Relaxed surfaces of Mg3Mn3V4O16 (R32)

Miller indices refer to the conventional cell with roughly a = 11.9 Å, c = 14.6 Å. A slab's termination, or an adsorbate's site, needn't be the most stable one. Unless it was free, the lattice is the bulk crystal's, which may come from another functional.

A (10-11) slab (12 Mg, 12 Mn, 64 O and 16 V atoms), relaxed in r2SCAN+U with the first 57 atoms held:
104
Lattice="8.4132 0 0 -0.0232 8.4132 0 0 0 31.4725" pbc="T T F"
Mn 4.304 4.005 11.501
O -0.001 6.079 11.496
O 4.215 6.222 11.545
O 2.218 8.305 11.506
Mg 6.386 6.285 11.631
O 6.056 8.361 11.563
O 4.14 1.946 11.683
V 1.05 5.13 12.453
V 5.127 0.902 12.614
O 2.003 6.195 13.404
O 1.94 1.945 13.498
Mg 8.225 2.029 13.464
O 0.119 4.14 13.493
O 6.189 1.851 13.573
O 3.941 4.036 13.609
Mg 1.888 8.231 13.581
O 4.059 8.316 13.645
O 6.271 6.458 13.667
Mn 4.137 6.107 13.754
O 8.275 8.365 13.788
V 2.969 2.977 14.533
V 7.224 7.406 14.735
O 4.025 2.051 15.505
O 8.305 2.086 15.635
O 2.04 3.946 15.589
Mn 8.344 4.303 15.553
O 1.934 0.124 15.693
Mn 6.096 2.195 15.707
O 8.155 6.362 15.721
O 4.333 6.246 15.826
O 6.187 8.4 15.779
O 6.234 4.266 15.91
Mn 3.97 8.355 15.862
V 0.888 1.053 16.68
V 5.305 5.32 16.882
O 8.321 8.412 17.626
O 1.834 2.008 17.747
Mn 2.178 4.143 17.661
O 6.44 2.103 17.842
O 8.382 4.215 17.77
O 4.249 4.345 17.805
Mg 0.048 6.386 17.833
O 6.334 6.352 17.917
O 4.134 8.166 17.921
Mg 6.268 0.066 17.951
O 2.085 6.277 18.011
V 7.386 3.168 18.8
V 3.147 7.232 18.962
O 6.34 4.151 19.731
Mg 2.006 1.894 19.784
O 8.343 2.218 19.852
Mn 4.28 3.982 19.914
O 2.063 4.065 19.869
O 8.389 6.056 19.909
O 2.195 8.281 19.919
O 4.192 6.199 19.959
O 6.032 8.338 19.976
O 1.665 0.396 7.18
O 4.459 6.316 7.313
O 6.33 4.409 7.607
Mn 3.071 7.582 7.666
V 0.685 1.073 8.392
V 5.326 5.334 8.434
O 8.206 8.13 9.048
O 7.009 1.952 9.191
Mn 2.189 4.118 9.29
O 4.162 4.328 9.345
O 1.752 2.051 9.377
O 0.144 4.269 9.397
O 2.123 6.396 9.434
Mg -0.01 6.258 9.502
O 6.338 6.394 9.532
O 4.116 8.194 9.481
Mg 6.279 0.063 9.564
V 7.538 3.159 10.283
V 3.175 7.262 10.552
O 6.349 4.07 11.131
Mg 2.028 1.925 11.379
O -0.005 2.27 11.478
O 2.111 4.121 11.475
O 4.07 1.94 20.082
Mg 6.372 6.266 20.068
V 1.063 5.141 20.855
V 5.045 0.85 20.996
O 1.998 6.212 21.828
O 6.117 1.772 21.94
O 0.114 4.173 21.885
Mg 1.924 8.244 21.914
O 1.906 1.898 22.023
Mg 8.16 2.024 21.967
O 4.01 8.266 22.008
O 3.831 4.101 22.136
Mn 4.141 6.16 22.119
O 6.229 6.402 22.112
O 8.38 8.346 22.377
V 2.9 2.976 23.079
V 7.293 7.274 23.209
O 7.727 2.659 23.923
Mn 0.031 4.274 23.888
Mn 5.941 1.759 24.019
O 3.98 2.127 24.035
O 1.87 3.837 24.131
O 8.167 6.1 24.139
O 6.358 8.196 24.233

A (01-12) slab (12 Mg, 12 Mn, 64 O and 16 V atoms), relaxed in r2SCAN+U:
104
Lattice="8.4132 0 0 0 11.9145 0 0 0 26.7412" pbc="T T F"
O 2.406 0.103 7.321
O 1.587 9.035 7.379
O 1.758 2.989 7.465
O 2.524 5.891 7.486
Mn 3.383 8.774 8.222
Mg 0.826 6.034 8.504
O 4.318 10.433 8.564
V 3.236 0.006 8.67
O 8.205 4.477 8.722
O 4.567 7.219 8.651
O 8.087 7.6 8.667
V 0.649 9.079 8.747
V 0.888 3.01 8.795
V 3.526 5.792 8.797
O 8.106 10.491 8.836
O 4.337 1.284 8.862
O 8.232 1.693 8.892
O 4.486 4.38 8.855
Mn 6.128 10.744 9.203
Mg 6.427 4.201 9.344
Mg 6.323 7.446 9.514
O 1.847 8.887 10.034
O 2.276 5.981 10.069
O 2.12 11.803 10.077
O 2.005 3.108 10.205
Mn 0.101 0.313 10.262
Mn 4.023 2.652 10.253
O 6.128 5.817 10.516
O 6.43 9.077 10.528
O 6.361 0.023 10.797
O 6.226 2.969 10.813
Mg 2.049 7.444 11.572
Mg 1.903 4.349 11.733
Mn 2.254 10.582 11.67
O 4.179 7.25 11.843
O 4.062 4.429 11.883
V 5.118 5.814 11.917
O 8.354 7.611 11.86
V 7.445 9.075 11.927
O 0.046 10.493 11.898
O 4.354 1.398 12.035
O 8.279 4.335 12.036
O 4.33 10.581 12.03
O 8.225 1.553 12.058
V 5.363 0.033 12.163
V 7.26 2.953 12.154
O 1.956 5.971 13.088
O 2.111 8.906 13.116
Mg 8.239 6.044 13.245
O 6.177 5.838 13.256
Mn 4.321 8.834 13.255
O 6.407 9.079 13.277
Mg 0.105 0.086 13.496
Mn 4.022 2.877 13.486
O 1.937 3.122 13.464
O 2.166 11.795 13.486
O 6.233 2.949 13.625
O 6.387 0.013 13.653
V 2.98 5.99 14.579
V 1.083 8.91 14.587
O 4.014 4.623 14.711
O 3.989 7.355 14.706
O 0.119 7.511 14.683
O 0.064 10.293 14.706
V 0.899 3.118 14.814
O 8.297 4.535 14.843
V 3.225 11.771 14.824
O 4.165 1.293 14.898
O 8.402 1.653 14.881
O 4.281 10.386 14.859
Mg 6.441 10.306 15.008
Mn 6.089 4.624 15.071
Mg 6.294 1.487 15.169
O 1.983 5.98 15.944
O 2.118 8.927 15.928
O 1.914 3.12 16.213
O 2.216 11.774 16.225
Mn 8.242 6.271 16.479
Mn 4.32 8.609 16.488
O 6.338 9.065 16.537
O 6.068 0.023 16.672
O 6.497 2.93 16.707
O 6.224 5.846 16.665
Mg 2.02 1.489 17.227
Mg 1.916 10.158 17.398
Mn 2.215 4.787 17.538
O 0.112 7.65 17.849
O 0.237 4.534 17.905
O 4.007 7.242 17.879
V 7.456 8.967 17.946
O 3.857 10.337 17.886
V 4.818 11.749 17.945
V 7.695 3.121 17.994
O 0.138 10.434 18.019
O 3.776 1.261 18.091
O 0.257 1.643 18.075
V 5.107 5.963 18.071
Mg 7.518 0.077 18.237
O 4.025 4.476 18.177
Mn 4.961 2.816 18.519
O 6.585 8.946 19.276
O 5.82 11.848 19.255
O 6.757 3.078 19.363
O 5.937 6.06 19.42

A (11-20) slab (12 Mg, 12 Mn, 64 O and 16 V atoms, net moment 2 μB), relaxed in r2SCAN+U with the first 42 atoms held:
104
Lattice="8.4132 0 0 -0.0464 11.8815 0 0 0 26.5005" pbc="T T F"
Mn 0 0 11.635
Mg 0.118 3.085 11.771
Mg 8.249 8.796 11.771
O 6.304 0.227 11.913
V 5.375 1.659 11.854
O 6.404 3.12 11.854
O 2.265 5.901 11.901
O 6.102 5.981 11.901
O 1.963 8.761 11.854
V 2.992 10.223 11.854
O 2.063 11.655 11.913
O 2.154 3.134 11.974
V 3.217 4.482 11.969
V 5.15 7.399 11.969
O 6.212 8.748 11.974
Mn 2.248 1.379 13.237
O 4.319 1.624 13.196
O 4.048 10.257 13.196
Mn 6.119 10.502 13.237
O 0.039 1.507 13.263
O 8.328 10.374 13.263
O 4.261 4.458 13.404
Mg 6.432 4.563 13.419
Mg 1.935 7.318 13.419
O 4.105 7.423 13.404
O 0.045 4.322 13.47
O 8.322 7.56 13.47
V 7.455 1.497 14.733
O 6.409 2.851 14.693
O 2.05 5.755 14.736
O 6.317 6.127 14.736
O 1.957 9.03 14.693
V 0.911 10.384 14.733
O 6.51 0.067 14.81
V 1.097 4.329 14.818
V 7.27 7.552 14.818
O 1.857 11.815 14.81
O 2.133 2.888 14.852
Mn 4.35 2.861 14.942
Mn 4.017 9.02 14.942
O 6.234 8.994 14.852
Mn 4.183 5.941 15.045
O 8.362 1.793 7.547
O 0.049 10.159 7.501
Mn 1.542 7.431 7.589
O 8.362 6.263 7.661
O 3.787 1.386 7.866
Mg 1.838 1.547 7.937
Mg 6.545 10.44 7.862
O 4.588 10.519 7.86
O 6.369 8.498 8.32
O 2.087 3.471 8.376
O 6.482 0.261 8.824
V 1.019 4.767 8.795
V 7.259 7.105 8.822
O 2.181 8.844 8.808
O 1.876 11.669 8.846
V 7.348 1.73 8.886
Mn 4.127 3.045 8.929
O 6.227 3.055 8.939
O 2.243 6.096 8.867
V 1.02 10.237 8.87
Mn 4.257 0.034 9.025
Mn 4.359 8.912 9.008
O 6.092 6.001 9.12
O 8.324 7.48 10.139
O 0.01 4.469 10.154
O 8.346 1.638 10.323
O 0.044 10.258 10.294
Mg 6.284 4.537 10.378
Mg 2.145 7.266 10.435
O 4.388 1.461 10.467
O 3.967 10.433 10.462
O 4.18 4.334 10.574
O 4.179 7.584 10.572
O 0.062 4.347 16.137
O 8.344 10.344 16.108
O 8.404 1.542 16.168
Mg 2.048 1.471 16.289
O 8.166 7.379 16.287
Mg 6.33 10.617 16.386
O 4.037 1.391 16.458
O 3.946 4.43 16.498
O 4.525 7.512 16.481
O 4.158 10.212 16.663
Mg 0.149 8.939 17.426
Mg 8.375 2.913 17.611
O 6.232 0.187 17.705
Mn 8.084 5.742 17.667
O 6.613 9.074 17.741
O 1.918 2.843 17.799
V 2.813 4.391 17.875
O 1.713 5.659 17.859
V 5.364 7.898 17.932
V 4.782 0.958 17.978
O 1.797 9.66 18.102
V 3.403 10.079 18.193
O 6.096 6.519 18.518
O 7.468 4.157 18.674
O 5.125 2.292 18.869
O 3.601 11.666 18.873
Mn 5.616 4.314 19.022
O 4.217 8.756 19.031
O 3.701 4.607 19.283

A (21-31) slab (18 Mg, 18 Mn, 96 O and 24 V atoms), relaxed in r2SCAN+U with the first 74 atoms held:
156
Lattice="8.4132 0 0 -0.0696 18.7916 0 0 0 28.2789" pbc="T T F"
Mn 2.201 10.25 11.641
O 0.166 0.859 11.683
O 1.957 5.776 11.681
O -0.008 10.363 11.706
O 4.272 10.495 11.68
O 3.987 0.817 11.833
O 6.234 5.691 11.82
O 2.218 14.961 11.808
O 6.056 15.037 11.833
Mn 4.017 5.688 11.914
V 0.911 7.047 12.147
V 5.104 16.362 12.346
Mg 8.202 17.749 12.601
O 8.201 3.843 12.68
O 1.857 8.38 12.674
O 6.464 8.507 12.717
O 1.917 17.69 12.669
O 4.38 3.786 12.825
O -0.001 12.967 12.795
O 4.215 13.117 12.775
Mg 6.386 13.212 12.823
O 6.166 17.639 12.779
V 3.015 0.284 13.133
V 7.409 9.888 13.097
Mn 8.39 1.927 13.451
O 8.368 6.528 13.466
O 6.363 11.184 13.489
O 2.086 1.624 13.643
Mg 6.291 6.734 13.726
Mn 4.304 11.115 13.728
O 2.086 11.169 13.651
Mg 1.888 15.825 13.697
O 4.059 15.929 13.715
O 6.281 2.053 13.787
O 4.18 6.441 13.839
O 8.275 16.038 13.821
V 1.05 12.546 14.076
V 5.352 3.431 14.184
O 2.003 13.924 14.449
O 4.002 18.683 14.417
Mn 6.142 0.111 14.533
Mg 2.029 9.189 14.546
O 8.366 9.51 14.462
O 8.281 18.773 14.517
Mg 0.095 4.81 14.558
O 6.381 4.817 14.648
O 6.271 14.278 14.567
O 2.131 4.792 14.766
O 4.14 9.355 14.813
Mn 4.137 14.003 14.801
V 7.224 15.603 15.097
V 3.194 6.072 15.188
Mn 2.225 2.727 15.408
O 4.296 2.972 15.447
O 0.119 12.128 15.449
O 1.911 17.044 15.447
O 0.016 2.84 15.473
O 2.241 7.439 15.574
O 6.079 7.515 15.6
O 3.941 12.086 15.6
O 6.187 16.96 15.586
Mn 3.97 16.956 15.68
V 0.865 18.316 15.914
V 5.127 8.839 16.113
O 1.88 0.857 16.441
O 1.94 10.167 16.436
Mg 8.225 10.226 16.368
O 8.155 15.112 16.447
O 6.487 0.984 16.483
O 4.238 5.594 16.542
O 6.189 10.116 16.545
O 0.022 5.444 16.561
Mg 6.409 5.689 16.59
O 4.333 15.055 16.592
O 4.167 5.165 7.349
O 3.605 8.175 7.941
O 8.285 17.488 8.056
O 5.859 3.294 8.25
V 5.11 4.792 8.568
O 6.284 6.143 8.924
O 1.717 6.358 8.894
O 0.26 1.556 9.018
O 6.464 15.805 9.022
Mg 8.202 6.176 9.081
O 4.504 11.3 9.111
Mg 6.773 1.847 9.167
V 2.802 7.749 9.233
V 7.325 17.252 9.299
O 6.158 18.726 9.444
O 1.842 9.187 9.789
Mn 8.33 9.28 9.907
O 6.383 9.547 9.908
O 2.257 18.65 9.909
O 4.004 4.533 10.032
Mg 1.989 4.597 9.981
Mg 5.842 14.302 9.986
Mn 4.298 18.586 10.016
O 8.356 4.52 10.084
O 3.957 13.92 10.074
V 1.222 1.187 10.306
V 5.377 10.941 10.372
O 3.95 7.362 10.521
Mn 5.952 7.548 10.511
O 2.164 2.624 10.564
O 6.5 12.453 10.686
O -0.022 16.993 10.718
O 8.256 7.403 10.762
Mg 1.968 16.823 10.821
O 6.308 2.905 10.907
Mg 0.032 12.239 11.028
O 1.969 12.291 10.95
O 4.108 16.823 11.028
Mn 4.201 2.733 11.073
V 7.23 4.28 11.361
V 3.093 13.546 11.423
V 7.336 2.425 16.842
V 2.952 11.593 16.897
Mn -0.046 13.176 17.175
O 8.282 17.898 17.243
O 6.214 3.694 17.292
Mn 4.251 3.667 17.365
O 2.042 12.966 17.354
Mg 6.177 17.89 17.45
O 4.029 8.483 17.466
O 2.266 3.52 17.623
Mg 1.808 8.391 17.643
O 4.192 17.728 17.606
O 8.237 8.549 17.685
O 6.353 13.338 17.767
V 1.14 5.059 17.871
V 5.383 14.764 17.991
Mg 0.066 16.185 18.125
O 8.207 2.074 18.193
O 4.057 11.328 18.182
O 8.237 11.347 18.175
Mg 1.663 1.635 18.28
O 2.176 6.45 18.28
Mn 6.161 11.298 18.333
Mn 4.144 6.626 18.369
O 6.087 6.691 18.367
O 6.49 16.088 18.382
O 1.871 16.044 18.803
V 7.086 8.091 18.938
V 3.068 17.477 19
O 0.278 4.744 19.149
Mn 2.427 14.101 19.182
O 2.297 0.147 19.256
Mn 3.995 9.621 19.346
O 2.051 9.67 19.298
O 4.395 14.41 19.271
O 5.952 9.448 19.357
V 0.884 11.026 19.654
O 1.643 12.505 20.048
O 7.884 7.625 20.217
O 3.974 17.21 20.276
O 8.314 10.634 20.837
